Relaxed structures from a DFT study of interstitial O in amorphous In-Zn oxide (In:Zn = 1:3)

They can include metastable forms and reference structures, such as a clean host or a free molecule. Learned potentials proposed many of the starting structures, and made any amorphous part.

A periodic cell (In18O82Zn54), relaxed in r2SCAN:
154
Lattice="12.4215 0 0 0 12.4215 0 0 0 12.4215" pbc="T T T"
In 9.282 1.09 0.056
Zn 7.286 4.198 0.108
O 3.196 7.368 0.195
Zn 1.234 7.675 0.202
O 10.383 6.579 0.321
Zn 4.758 11.171 0.268
O 0.853 9.742 0.454
O 10.312 11.754 0.528
Zn 1.063 2.542 0.65
O 1.712 4.489 0.61
Zn 10.5 4.541 0.607
In 3.695 5.27 0.602
O 5.928 0.375 0.668
O 0.248 0.71 0.808
O 5.421 9.281 0.819
In 4.588 1.931 1.007
O 7.478 6.915 1.497
In 1.965 12.134 1.455
O 11.733 3.372 1.619
O 8.704 4.277 1.582
O 8.148 10.633 1.56
O 2.656 1.748 1.668
O 5.17 3.767 1.81
O 0.509 6.922 1.838
Zn 11.081 7.493 1.833
O 8.688 1.192 2.06
In 4.005 8.342 2.054
In 7.112 8.919 2.089
O 3.763 11.231 2.101
Zn 7.219 12.296 2.112
Zn 6.118 5.659 2.172
Zn 11.604 1.362 2.286
Zn 10.027 10.964 2.284
In 0.607 4.933 2.438
Zn 0.567 9.462 2.429
O 4.298 6.271 2.459
O 11.042 9.313 2.597
Zn 8.744 5.898 2.765
Zn 8.435 2.917 2.94
O 2.278 8.671 3.137
O 1.141 11.233 3.227
O 10.369 6.554 3.415
O 2.337 4.268 3.478
O 10.775 12.337 3.466
Zn 2.183 2.293 3.583
Zn 5.032 2.992 3.561
O 5.583 8.623 3.625
Zn 4.45 12.272 3.606
O 8.258 8.738 3.789
O 6.412 11.958 3.849
O 0.365 1.737 3.89
O 7.128 5.701 3.918
O 6.87 2.488 4.048
Zn 2.633 10.352 4.134
O 3.877 1.576 4.199
Zn 3.777 5.512 4.161
Zn 9.377 0.737 4.382
O 12.313 4.678 4.487
In 10.148 8.517 4.472
Zn 0.102 12.294 4.481
O 9.595 2.716 4.615
Zn 11.552 2.921 4.816
Zn 1.624 7.757 4.763
Zn 5.934 10.225 4.755
Zn 6.744 4.22 5.048
O 4.774 4.181 5.137
In 7.131 7.53 5.07
O 12.145 8.007 5.128
O 4.16 11.002 5.125
Zn 6.625 0.918 5.247
Zn 11.261 6.139 5.178
Zn 1.637 4.517 5.371
O 2.619 6.33 5.612
O 9.174 6.998 5.904
O 1.962 9.398 5.866
O 8.422 0.423 6.037
O 10.292 9.972 5.974
Zn 3.981 2.59 6.07
O 7.073 9.57 6.222
O 2.141 2.987 6.331
O 0.243 11.833 6.316
In 12.357 9.751 6.379
O 5.737 6.872 6.602
O 5.406 1.377 6.719
Zn 3.411 10.301 6.748
O 11.21 2.443 6.77
In 9.114 2.709 6.782
O 7.321 3.8 6.799
In 8.703 10.863 6.928
Zn 3.761 7.298 6.983
O 11.767 5.851 7.075
Zn 11.545 0.606 7.351
Zn 6.636 5.464 7.632
Zn 1.121 5.934 7.793
In 9.713 6.467 7.831
O 4.466 9.04 7.815
Zn 11.613 4.01 7.907
In 6.461 8.485 8.038
Zn 4.481 0.336 8.12
Zn 1.589 2.503 8.083
In 6.376 2.485 8.335
O 9.751 4.387 8.306
O 3.133 11.433 8.333
O 10.174 11.864 8.275
O 0.26 9.789 8.445
O 2.429 7.082 8.458
O 7.724 6.877 8.594
Zn 1.232 11.669 8.592
O 0.488 1.042 8.689
O 8.452 2.088 8.726
O 4.189 2.962 8.698
O 0.886 4.238 8.788
O 7.881 9.974 8.796
O 3.299 1.783 8.878
O 6.18 4.425 9.223
O 6.021 0.592 9.352
O 10.486 7.528 9.405
Zn 0.963 8.288 9.408
Zn 11.228 10.658 9.44
Zn 4.008 10.051 9.477
Zn 9.251 0.531 9.576
Zn 6.861 11.291 9.835
Zn 9.098 8.752 9.943
O 5.45 7.534 10.059
In 9.356 3.587 10.239
Zn 6.711 6.007 10.337
O 2.541 9.123 10.347
Zn 4.671 3.998 10.43
In 3.403 7.158 10.435
Zn 12.347 1.139 10.649
O 0.315 11.572 10.567
O 10.443 1.671 10.778
O 3.136 5.123 10.815
O 0.693 6.897 10.844
O 5.355 10.51 10.768
Zn 2.994 1.346 10.853
In 1.041 4.556 10.896
Zn 11.13 6.532 10.91
O 10.372 9.908 10.949
O 1.357 2.407 11.119
O 11.227 4.513 11.119
O 8.155 12.176 11.07
Zn 6.443 1.192 11.237
O 8.353 5.294 11.153
O 4.662 2.268 11.406
Zn 1.881 10.603 11.353
Zn 6.025 8.769 11.458
O 7.969 8.672 11.577
O 7.889 2.539 11.654
O 3.022 12.075 11.91
O 5.65 5.179 12.042
Zn 8.835 10.517 12.085
Zn 11.739 10.79 12.171
Zn 8.537 6.927 12.273

A periodic cell (In18O82Zn54), relaxed in HSE06:
154
Lattice="12.4215 0 0 0 12.4215 0 0 0 12.4215" pbc="T T T"
In 9.281 1.071 0.019
Zn 7.298 4.191 0.102
O 3.199 7.358 0.192
Zn 1.234 7.648 0.203
O 10.383 6.59 0.33
Zn 4.751 11.179 0.28
O 0.821 9.701 0.432
O 10.311 11.743 0.512
Zn 1.059 2.549 0.65
O 1.729 4.494 0.606
Zn 10.498 4.553 0.615
In 3.701 5.274 0.588
O 5.918 0.39 0.671
O 0.256 0.719 0.829
O 5.409 9.281 0.835
In 4.592 1.945 0.997
O 7.469 6.922 1.502
In 1.978 12.173 1.461
O 11.746 3.393 1.626
O 8.701 4.281 1.596
O 8.142 10.622 1.561
O 2.671 1.769 1.66
O 5.186 3.751 1.814
O 0.51 6.895 1.84
Zn 11.093 7.486 1.855
O 8.694 1.198 1.996
In 4.011 8.319 2.053
In 7.108 8.918 2.094
O 3.755 11.268 2.105
Zn 7.229 12.303 2.106
Zn 6.122 5.659 2.189
Zn 11.605 1.37 2.295
Zn 10.03 10.969 2.273
In 0.618 4.925 2.44
O 4.298 6.26 2.442
Zn 0.571 9.488 2.409
O 11.046 9.317 2.61
Zn 8.74 5.907 2.77
Zn 8.457 2.883 2.935
O 2.288 8.673 3.116
O 1.151 11.245 3.205
O 10.359 6.569 3.432
O 2.332 4.272 3.478
O 10.76 12.347 3.465
Zn 2.188 2.3 3.579
Zn 5.054 2.981 3.566
O 5.588 8.615 3.613
Zn 4.465 12.275 3.62
O 8.26 8.722 3.787
O 6.421 11.961 3.847
O 0.367 1.744 3.895
O 7.133 5.707 3.93
O 6.89 2.483 4.054
Zn 2.64 10.352 4.111
O 3.879 1.582 4.193
Zn 3.778 5.511 4.154
Zn 9.418 0.717 4.468
O 12.312 4.686 4.488
In 10.146 8.518 4.473
Zn 0.105 12.293 4.457
O 9.601 2.696 4.641
Zn 5.941 10.218 4.744
Zn 11.562 2.929 4.835
Zn 1.621 7.781 4.76
Zn 6.751 4.212 5.044
O 4.784 4.183 5.122
In 7.147 7.527 5.072
O 12.139 8.019 5.137
O 4.166 10.987 5.117
Zn 11.275 6.152 5.189
Zn 6.638 0.914 5.257
Zn 1.642 4.534 5.364
O 2.628 6.347 5.59
O 1.945 9.426 5.848
O 9.177 6.997 5.919
O 10.282 9.951 5.985
O 8.409 0.378 6.061
Zn 3.981 2.6 6.055
O 7.079 9.553 6.213
O 2.147 3.017 6.344
O 0.204 11.828 6.29
In 12.347 9.758 6.375
O 5.748 6.872 6.591
O 5.408 1.393 6.723
Zn 3.409 10.294 6.738
O 11.202 2.451 6.79
In 9.124 2.753 6.801
O 7.331 3.811 6.798
In 8.702 10.841 6.933
Zn 3.766 7.283 6.98
O 11.772 5.855 7.093
Zn 11.547 0.602 7.357
Zn 6.639 5.47 7.637
Zn 1.115 5.922 7.845
In 9.707 6.471 7.836
O 4.473 9.031 7.805
Zn 11.608 4.023 7.919
In 6.459 8.482 8.016
Zn 4.485 0.351 8.13
Zn 1.598 2.504 8.088
In 6.377 2.492 8.326
O 9.746 4.401 8.321
O 3.148 11.429 8.324
O 10.164 11.861 8.274
O 0.259 9.786 8.433
O 2.434 7.079 8.464
O 7.715 6.891 8.59
Zn 1.246 11.655 8.605
O 0.503 1.026 8.679
O 8.447 2.109 8.713
O 4.187 2.943 8.707
O 0.876 4.226 8.814
O 7.858 9.974 8.779
O 3.312 1.798 8.889
O 6.17 4.42 9.214
O 6.034 0.606 9.346
O 10.458 7.514 9.411
Zn 0.983 8.297 9.408
Zn 11.224 10.656 9.425
Zn 4.008 10.036 9.468
Zn 9.238 0.547 9.556
Zn 6.849 11.29 9.837
Zn 9.07 8.742 9.94
O 5.434 7.53 10.074
In 9.353 3.594 10.246
Zn 6.696 5.998 10.336
Zn 4.662 3.996 10.426
In 3.402 7.154 10.438
O 2.547 9.118 10.355
Zn 12.345 1.134 10.631
O 0.314 11.562 10.562
O 10.437 1.674 10.765
O 3.129 5.128 10.81
O 0.69 6.882 10.835
O 5.346 10.512 10.767
Zn 2.985 1.35 10.866
In 1.041 4.554 10.91
Zn 11.127 6.527 10.915
O 10.351 9.906 10.922
O 1.344 2.408 11.122
O 11.222 4.507 11.126
O 8.153 12.174 11.057
Zn 6.441 1.199 11.235
O 8.348 5.297 11.153
O 4.654 2.266 11.407
Zn 1.869 10.587 11.378
Zn 6.013 8.776 11.464
O 7.901 2.54 11.631
O 7.957 8.667 11.579
O 3.004 12.069 11.918
O 5.641 5.16 12.045
Zn 8.827 10.511 12.081
Zn 11.719 10.756 12.143
Zn 8.537 6.928 12.287

A periodic cell (In18O82Zn54, charge -1, net moment 1 μB), relaxed in r2SCAN:
154
Lattice="12.4215 0 0 0 12.4215 0 0 0 12.4215" pbc="T T T"
In 9.247 1.094 0.046
O 5.846 5.468 0.025
Zn 7.324 4.185 0.166
O 3.197 7.316 0.218
Zn 1.249 7.668 0.216
O 10.449 6.576 0.298
Zn 4.755 11.142 0.268
O 0.873 9.786 0.476
O 10.277 11.764 0.523
O 5.881 0.382 0.614
O 1.72 4.483 0.598
Zn 10.522 4.538 0.577
In 3.75 5.179 0.631
Zn 1.022 2.497 0.669
O 0.201 0.622 0.805
O 5.437 9.263 0.836
In 4.427 1.846 0.909
O 8.13 10.686 1.536
In 1.925 12.066 1.474
O 11.744 3.35 1.597
O 8.758 4.286 1.607
O 7.703 7.079 1.571
O 2.553 1.687 1.719
O 4.988 3.641 1.726
Zn 11.068 7.494 1.834
O 0.506 6.934 1.85
Zn 6.183 5.911 2.023
O 8.668 1.208 2.056
In 4.004 8.325 2.057
O 3.752 11.202 2.11
Zn 7.173 12.344 2.074
In 7.131 9.002 2.15
Zn 11.591 1.329 2.281
Zn 10.003 10.964 2.276
In 0.618 4.926 2.416
Zn 0.556 9.423 2.445
O 4.326 6.268 2.476
O 11.023 9.315 2.596
Zn 8.771 5.876 2.812
Zn 8.417 2.928 2.947
O 2.281 8.647 3.149
O 1.12 11.192 3.264
O 10.375 6.591 3.44
Zn 4.992 2.984 3.515
O 2.326 4.264 3.47
O 10.754 12.318 3.471
O 5.589 8.612 3.641
Zn 4.426 12.268 3.617
Zn 2.174 2.274 3.675
O 6.4 11.951 3.813
O 0.332 1.72 3.881
O 7.102 5.737 3.874
O 8.238 8.88 3.895
O 6.846 2.517 4.033
Zn 3.774 5.508 4.144
Zn 2.635 10.331 4.145
O 3.88 1.562 4.221
Zn 9.359 0.741 4.372
O 12.296 4.684 4.457
In 10.145 8.536 4.487
Zn 0.083 12.284 4.49
O 9.583 2.72 4.606
Zn 11.548 2.926 4.81
Zn 1.636 7.746 4.789
Zn 5.959 10.23 4.766
Zn 6.698 4.262 5.031
O 4.752 4.172 5.098
In 7.133 7.531 5.087
O 12.151 8.019 5.132
O 4.171 10.965 5.12
Zn 6.611 0.916 5.209
Zn 11.284 6.153 5.182
Zn 1.623 4.52 5.361
O 2.617 6.308 5.638
O 9.175 6.996 5.905
O 1.97 9.382 5.878
O 8.416 0.409 6.02
O 10.3 9.954 6.025
Zn 3.992 2.67 6.175
O 2.053 2.915 6.225
O 7.046 9.566 6.266
O 0.238 11.836 6.329
In 12.372 9.75 6.403
O 5.774 6.819 6.648
O 5.432 1.292 6.689
Zn 3.46 10.237 6.746
O 11.189 2.462 6.752
In 9.104 2.751 6.764
O 7.314 3.846 6.786
In 8.689 10.861 6.934
Zn 3.809 7.225 7.016
O 11.79 5.839 7.075
Zn 11.49 0.609 7.319
Zn 6.668 5.444 7.773
Zn 1.145 5.922 7.792
In 9.731 6.475 7.832
O 4.486 8.978 7.846
Zn 11.638 3.991 7.922
Zn 1.638 2.486 8.046
Zn 4.413 0.388 8.121
In 6.488 8.461 8.077
O 4.315 3.268 8.153
In 6.369 2.468 8.267
O 9.767 4.396 8.304
O 3.141 11.356 8.306
O 10.16 11.861 8.276
O 2.463 7.046 8.488
O 0.29 9.79 8.458
Zn 1.279 11.775 8.549
O 7.768 6.885 8.635
O 0.39 1.079 8.656
O 8.444 2.1 8.7
O 0.923 4.227 8.792
O 7.882 9.987 8.815
O 3.107 1.576 8.907
O 6 0.618 9.36
O 6.275 4.376 9.395
O 10.533 7.54 9.393
Zn 0.994 8.288 9.405
Zn 11.272 10.686 9.435
Zn 4.009 10.028 9.479
Zn 9.233 0.539 9.561
Zn 6.84 11.317 9.841
Zn 9.146 8.777 9.928
Zn 4.434 3.836 10.01
O 5.459 7.481 10.115
In 9.319 3.603 10.227
O 2.555 9.104 10.383
Zn 6.652 5.954 10.52
In 3.405 7.132 10.48
Zn 12.309 1.179 10.596
O 0.349 11.613 10.551
Zn 2.936 1.29 10.793
O 10.406 1.693 10.774
O 3.233 5.067 10.844
O 0.747 6.875 10.846
O 5.358 10.482 10.771
In 1.065 4.535 10.911
Zn 11.171 6.52 10.884
O 10.419 9.933 10.947
O 11.241 4.507 11.09
O 8.155 12.183 11.056
Zn 6.386 1.267 11.209
O 1.316 2.398 11.155
O 8.388 5.3 11.205
O 4.597 2.327 11.319
Zn 1.886 10.614 11.332
O 8.002 8.692 11.547
Zn 6.058 8.756 11.475
O 7.862 2.552 11.669
O 3.027 12.08 11.941
Zn 8.849 10.524 12.057
Zn 11.773 10.898 12.184
Zn 8.602 6.971 12.272

A periodic cell (In18O82Zn54, charge -1, net moment 1 μB), relaxed in HSE06:
154
Lattice="12.4215 0 0 0 12.4215 0 0 0 12.4215" pbc="T T T"
In 9.258 1.067 -0.001
O 5.845 5.429 0.041
Zn 7.359 4.173 0.175
O 3.202 7.297 0.219
Zn 1.25 7.629 0.217
O 10.445 6.594 0.298
Zn 4.744 11.153 0.282
O 0.832 9.714 0.445
O 10.288 11.74 0.491
O 5.877 0.393 0.616
O 1.724 4.496 0.6
Zn 10.519 4.559 0.587
In 3.752 5.17 0.634
Zn 1.017 2.517 0.674
O 0.201 0.658 0.829
O 5.421 9.268 0.848
In 4.44 1.853 0.912
O 8.129 10.676 1.533
In 1.927 12.124 1.478
O 11.748 3.385 1.611
O 8.76 4.288 1.632
O 7.684 7.082 1.568
O 2.57 1.717 1.707
O 4.971 3.634 1.739
Zn 11.079 7.494 1.845
O 0.504 6.913 1.856
O 8.677 1.22 1.973
Zn 6.184 5.901 2.034
In 4.014 8.299 2.054
In 7.13 9.001 2.147
O 3.736 11.253 2.112
Zn 7.194 12.351 2.069
Zn 11.578 1.359 2.289
Zn 10.01 10.976 2.256
In 0.618 4.926 2.427
Zn 0.566 9.443 2.42
O 4.327 6.259 2.469
O 11.03 9.325 2.603
Zn 8.767 5.891 2.814
Zn 8.453 2.882 2.952
O 2.296 8.65 3.127
O 1.128 11.202 3.229
O 10.371 6.606 3.442
Zn 5.013 2.971 3.525
O 2.313 4.277 3.474
O 10.733 12.337 3.461
O 5.599 8.608 3.623
Zn 4.44 12.276 3.632
Zn 2.175 2.292 3.663
O 6.406 11.957 3.806
O 0.332 1.732 3.883
O 7.107 5.743 3.885
O 8.247 8.849 3.881
O 6.867 2.515 4.038
Zn 3.775 5.505 4.142
Zn 2.645 10.335 4.114
O 3.871 1.569 4.22
Zn 0.086 12.285 4.449
Zn 9.419 0.707 4.496
O 12.287 4.693 4.466
In 10.151 8.538 4.479
O 9.594 2.691 4.647
Zn 5.964 10.224 4.749
Zn 11.569 2.931 4.843
Zn 1.637 7.773 4.786
Zn 6.7 4.258 5.03
O 4.757 4.171 5.091
In 7.152 7.526 5.084
O 12.15 8.03 5.138
O 4.177 10.953 5.109
Zn 6.628 0.911 5.218
Zn 11.284 6.167 5.193
Zn 1.622 4.542 5.358
O 2.627 6.329 5.621
O 9.2 6.975 5.902
O 1.955 9.418 5.856
O 8.39 0.336 6.044
O 10.289 9.919 6.04
Zn 3.979 2.665 6.152
O 2.045 2.944 6.24
O 7.057 9.54 6.242
O 0.181 11.832 6.281
In 12.364 9.762 6.395
O 5.787 6.821 6.637
O 5.437 1.31 6.69
Zn 3.449 10.248 6.737
O 11.187 2.472 6.785
In 9.126 2.83 6.793
O 7.324 3.87 6.79
In 8.688 10.829 6.939
Zn 3.816 7.217 7.012
O 11.806 5.843 7.094
Zn 11.502 0.603 7.331
Zn 6.687 5.468 7.791
Zn 1.149 5.907 7.843
In 9.74 6.491 7.829
O 4.491 8.977 7.829
Zn 11.642 4.009 7.942
In 6.483 8.467 8.042
Zn 4.418 0.414 8.14
Zn 1.647 2.478 8.057
In 6.373 2.482 8.25
O 4.304 3.259 8.152
O 9.767 4.42 8.32
O 3.158 11.363 8.305
O 10.152 11.857 8.273
O 0.292 9.789 8.443
O 2.474 7.044 8.496
O 7.78 6.929 8.611
Zn 1.295 11.746 8.602
O 0.412 1.05 8.659
O 8.444 2.13 8.681
O 0.921 4.216 8.821
O 7.851 9.993 8.792
O 3.128 1.605 8.929
O 6.019 0.645 9.353
O 6.253 4.378 9.382
O 10.518 7.53 9.395
Zn 1.02 8.298 9.402
Zn 11.259 10.675 9.414
Zn 9.221 0.56 9.53
Zn 4.009 10.013 9.468
Zn 6.824 11.324 9.839
Zn 9.099 8.745 9.915
Zn 4.42 3.816 10.016
O 5.441 7.466 10.135
In 9.319 3.613 10.235
O 2.565 9.097 10.39
In 3.402 7.12 10.489
Zn 12.311 1.161 10.598
Zn 6.602 5.919 10.56
O 0.341 11.586 10.557
Zn 2.924 1.296 10.811
O 10.405 1.695 10.752
O 3.231 5.063 10.849
O 0.749 6.855 10.835
O 5.348 10.487 10.767
In 1.065 4.532 10.926
Zn 11.171 6.518 10.885
O 10.383 9.913 10.906
O 8.157 12.181 11.034
O 11.232 4.504 11.098
Zn 6.389 1.28 11.208
O 1.302 2.401 11.161
O 8.376 5.303 11.2
O 4.593 2.321 11.332
Zn 1.875 10.588 11.371
O 7.982 8.687 11.546
Zn 6.039 8.765 11.475
O 7.882 2.553 11.643
Zn 8.835 10.517 12.042
O 3.002 12.07 11.951
Zn 11.736 10.799 12.142
Zn 8.596 6.971 12.279

A periodic cell (In18O82Zn54, charge -1, net moment 1 μB), relaxed in HSE06:
154
Lattice="12.4215 0 0 0 12.4215 0 0 0 12.4215" pbc="T T T"
O 5.684 5.197 0.035
Zn 1.208 7.888 0.08
O 3.08 7.226 0.231
Zn 4.807 10.989 0.166
Zn 7.333 4.069 0.267
O 10.348 6.57 0.275
In 9.497 1.415 0.353
O 0.842 9.871 0.471
O 5.897 0.216 0.598
Zn 10.716 4.446 0.625
Zn 1.158 2.663 0.657
O 0.44 4.52 0.724
In 3.683 5.188 0.659
O 5.586 8.985 0.713
O 10.533 12.018 0.748
O 0.814 0.823 0.997
In 4.705 1.967 1.021
O 3.009 3.296 1.215
In 2.173 11.792 1.432
O 10.943 2.588 1.54
O 7.602 6.89 1.504
O 8.786 4.287 1.642
O 8.202 10.628 1.558
Zn 10.924 7.622 1.711
O 3.664 10.425 1.717
O 0.442 7.314 1.783
Zn 11.69 0.759 2.036
O 5.944 3.38 1.999
In 3.985 8.342 1.982
In 7.19 8.864 2.012
Zn 6.144 5.655 2.105
Zn 7.082 12.251 2.089
O 3.466 0.823 2.249
O 8.517 1.117 2.26
Zn 9.997 10.986 2.368
In 0.753 5.462 2.55
O 4.302 6.206 2.504
Zn 0.592 9.327 2.518
O 10.992 9.344 2.618
Zn 8.782 5.889 2.792
Zn 8.07 2.935 2.898
Zn 2.403 2.393 3.075
O 2.322 8.509 3.296
O 1.171 11.178 3.274
O 10.442 6.603 3.356
Zn 11.174 2.986 3.513
O 2.192 4.437 3.587
O 5.598 8.731 3.57
O 10.843 12.322 3.6
Zn 5.146 3.079 3.732
O 8.273 8.634 3.785
Zn 4.316 0.217 3.892
O 0.564 1.969 3.894
O 7.153 5.763 3.938
O 6.269 12.15 3.886
Zn 2.656 10.243 4.14
Zn 9.292 0.854 4.225
O 12.06 4.638 4.163
Zn 3.636 5.575 4.302
O 6.912 2.599 4.434
Zn 0.265 0.067 4.476
O 3.735 1.974 4.493
O 9.557 2.801 4.53
In 10.166 8.514 4.49
Zn 5.914 10.384 4.655
In 6.856 7.619 4.892
Zn 1.668 7.791 4.999
Zn 1.054 3.54 5.074
Zn 11.226 6.061 5.118
O 12.177 8.062 5.12
O 4.104 11.099 5.066
O 4.839 4.399 5.217
Zn 6.787 4.401 5.226
Zn 6.61 0.983 5.43
O 2.746 6.469 5.816
O 9.593 6.833 5.874
O 8.44 0.447 5.997
O 1.99 9.501 5.989
O 10.287 9.944 6.008
O 7.092 9.704 6.104
Zn 3.926 2.939 6.183
In 12.353 9.827 6.35
O 0.285 11.906 6.329
O 2.128 3.555 6.642
O 5.81 6.967 6.608
In 9.234 2.859 6.679
O 11.236 2.484 6.814
O 12.05 5.725 6.848
Zn 3.491 10.441 6.763
O 5.336 1.642 6.875
In 8.762 10.976 6.9
O 7.46 3.982 6.959
Zn 3.834 7.425 7.122
Zn 1.672 5.503 7.329
Zn 11.531 0.693 7.363
Zn 11.702 4.042 7.849
Zn 6.649 5.588 7.825
O 4.564 9.142 7.824
In 9.78 6.506 7.865
In 6.58 8.62 7.874
Zn 1.676 2.599 8.325
O 9.865 4.492 8.317
Zn 1.264 11.719 8.335
O 10.204 11.921 8.305
Zn 4.39 0.647 8.366
In 6.569 2.515 8.357
O 0.28 9.827 8.423
O 3.201 11.549 8.353
O 2.458 6.95 8.508
O 7.814 7.036 8.47
O 0.563 1.067 8.658
O 8.59 2.163 8.715
O 7.938 10.048 8.715
O 0.863 4.343 8.861
O 3.385 2.146 9.11
O 5.764 4.316 9.146
Zn 1.02 8.206 9.22
O 6.112 0.667 9.358
O 10.564 7.625 9.369
Zn 3.975 10.063 9.49
Zn 11.268 10.703 9.457
Zn 9.314 0.575 9.692
Zn 6.885 11.316 9.815
Zn 9.117 8.801 9.915
O 5.325 7.266 10.114
Zn 4.185 3.637 10.157
In 9.373 3.609 10.222
O 2.516 9.087 10.335
In 3.281 7.048 10.481
Zn 12.362 1.196 10.567
Zn 6.297 5.654 10.613
O 0.235 11.641 10.604
O 5.432 10.384 10.687
O 10.484 1.713 10.842
O 0.683 6.927 10.838
Zn 2.981 1.322 10.925
In 0.852 4.615 10.923
Zn 11.118 6.608 10.906
O 11.087 4.572 11.045
O 3.021 4.98 10.989
O 10.334 10.015 11.005
O 1.32 2.483 11.127
O 8.138 5.2 11.063
O 8.172 12.154 11.062
Zn 1.809 10.651 11.218
Zn 6.553 1.124 11.318
Zn 6.075 8.595 11.319
O 4.773 2.229 11.414
O 8.016 8.617 11.509
O 7.989 2.493 11.744
O 3.067 12.01 11.793
Zn 8.754 10.565 12.067
Zn 8.48 6.802 12.182
Zn 11.692 10.844 12.187

A periodic cell (In18O82Zn54, charge -1, net moment 1 μB), relaxed in r2SCAN:
154
Lattice="12.4215 0 0 0 12.4215 0 0 0 12.4215" pbc="T T T"
O 5.741 5.252 0.037
Zn 1.241 7.911 0.063
O 10.373 6.547 0.223
O 3.128 7.311 0.2
Zn 4.822 11.001 0.194
In 9.455 1.366 0.311
Zn 7.348 4.104 0.253
O 0.89 9.893 0.473
O 5.873 0.255 0.616
Zn 10.7 4.442 0.564
In 3.736 5.297 0.631
Zn 1.115 2.658 0.719
O 0.389 4.502 0.703
O 5.59 9.032 0.705
O 10.53 11.991 0.746
O 0.788 0.828 1.052
In 4.675 1.999 1.079
O 2.979 3.424 1.208
In 2.149 11.767 1.429
O 10.947 2.564 1.484
O 7.662 6.896 1.522
O 8.171 10.653 1.492
O 8.798 4.265 1.635
Zn 10.926 7.595 1.67
O 0.467 7.302 1.754
O 3.73 10.504 1.84
O 5.924 3.411 2.046
In 4.037 8.38 2.036
In 7.199 8.87 2.027
Zn 11.639 0.714 2.057
Zn 7.076 12.241 2.089
Zn 6.184 5.69 2.153
O 3.379 0.882 2.275
O 8.495 1.136 2.25
Zn 9.938 10.923 2.351
In 0.701 5.434 2.538
O 4.329 6.231 2.506
Zn 0.596 9.284 2.522
O 11.015 9.322 2.549
Zn 8.835 5.849 2.806
Zn 7.992 2.939 2.874
O 2.336 4.307 3.243
Zn 2.258 2.24 3.321
O 10.51 6.553 3.333
O 2.335 8.507 3.292
O 1.146 11.128 3.279
Zn 11.1 3.048 3.379
O 5.671 8.661 3.61
O 10.766 12.245 3.593
Zn 4.327 0.151 3.842
Zn 5.111 3.019 3.769
O 8.338 8.837 3.753
O 7.188 5.758 3.936
O 6.274 12.12 3.882
O 0.448 1.836 3.965
Zn 2.675 10.251 4.134
Zn 9.254 0.848 4.215
O 12.17 4.516 4.167
Zn 3.631 5.538 4.242
O 6.904 2.594 4.453
O 9.585 2.795 4.534
In 10.209 8.507 4.458
Zn 0.162 12.347 4.475
O 3.735 1.883 4.559
Zn 5.939 10.321 4.655
In 7.157 7.617 5.017
Zn 1.696 7.786 4.991
Zn 11.367 6.076 5.096
O 12.204 8.068 5.089
O 4.132 11.068 5.073
O 4.78 4.361 5.22
Zn 6.733 4.426 5.228
Zn 6.592 0.963 5.437
Zn 0.487 3.116 5.473
O 2.725 6.396 5.754
O 9.232 7.018 5.804
O 8.431 0.44 5.985
O 2.001 9.49 5.987
O 10.319 9.933 6.019
O 7.101 9.68 6.141
Zn 3.837 2.919 6.203
In 12.371 9.823 6.37
O 0.281 11.926 6.357
O 2.012 3.506 6.593
O 5.845 6.94 6.648
In 9.291 2.939 6.661
O 11.394 2.591 6.777
Zn 3.504 10.424 6.771
O 5.32 1.643 6.878
O 7.451 4 6.941
O 11.934 5.837 6.912
In 8.767 10.961 6.891
Zn 3.878 7.354 7.073
Zn 1.583 5.517 7.277
Zn 11.541 0.735 7.379
In 9.84 6.577 7.722
O 4.54 9.118 7.831
Zn 6.734 5.608 7.86
In 6.564 8.604 7.943
Zn 11.693 4.183 7.997
In 6.591 2.522 8.329
Zn 1.686 2.613 8.35
O 9.818 4.517 8.258
O 10.23 11.945 8.29
Zn 4.392 0.651 8.366
O 2.448 6.957 8.437
O 0.295 9.853 8.446
O 3.203 11.56 8.354
Zn 1.264 11.73 8.363
O 7.879 7.065 8.555
O 0.561 1.086 8.685
O 8.64 2.151 8.658
O 7.949 10.072 8.745
O 0.926 4.351 8.89
O 3.397 2.158 9.129
O 5.806 4.324 9.173
Zn 0.993 8.193 9.192
O 10.63 7.647 9.301
O 6.108 0.699 9.393
Zn 3.988 10.081 9.489
Zn 11.258 10.705 9.461
Zn 9.324 0.569 9.674
Zn 6.905 11.347 9.828
Zn 9.119 8.737 9.876
O 5.352 7.303 10.078
In 9.357 3.617 10.195
Zn 4.211 3.66 10.15
O 2.508 9.105 10.298
In 3.285 7.079 10.419
Zn 12.364 1.207 10.602
Zn 6.337 5.703 10.596
O 0.225 11.655 10.624
O 5.44 10.416 10.693
O 10.481 1.72 10.828
Zn 11.124 6.612 10.841
O 0.707 6.937 10.829
Zn 2.981 1.321 10.941
In 0.885 4.623 10.947
O 11.099 4.575 10.974
O 3.06 5.012 10.979
O 10.346 9.982 10.997
O 8.163 5.217 11.065
O 8.199 12.192 11.088
O 1.338 2.472 11.186
Zn 1.813 10.665 11.177
Zn 6.514 1.158 11.334
Zn 6.077 8.616 11.318
O 4.724 2.273 11.468
O 8.019 8.617 11.487
O 7.955 2.514 11.72
O 3.074 12.004 11.814
Zn 8.758 10.541 12.027
Zn 8.496 6.822 12.178
Zn 11.694 10.808 12.203
